Relaxed surfaces of Sc2GeTe4 (C2/m)

Miller indices refer to the conventional cell with roughly a = 15.6 Å, b = 4.2 Å, c = 7.2 Å, beta = 116.0°. A slab's termination, or an adsorbate's site, needn't be the most stable one. Unless it was free, the lattice is the bulk crystal's, which may come from another functional.

A (100) slab (2 Ge, 4 Sc and 8 Te atoms), relaxed in r2SCAN+rVV10 with the first 7 atoms held:
14
Lattice="4.1394 0 0 0 7.2096 0 0 0 27.0521" pbc="T T F"
Te 0 4.892 10.826
Te 2.07 1.341 11.015
Ge 2.07 3.798 12.689
Te 2.07 6.255 14.363
Te 0 2.704 14.552
Sc 0 0.153 16.012
Sc 2.07 4.032 16.279
Te 0 2.452 7.442
Te 2.07 6.123 7.734
Sc 2.07 3.564 9.049
Sc 0 0.229 9.238
Te 2.07 1.51 17.845
Te 0 5.096 18.028
Ge 0 0.321 19.244
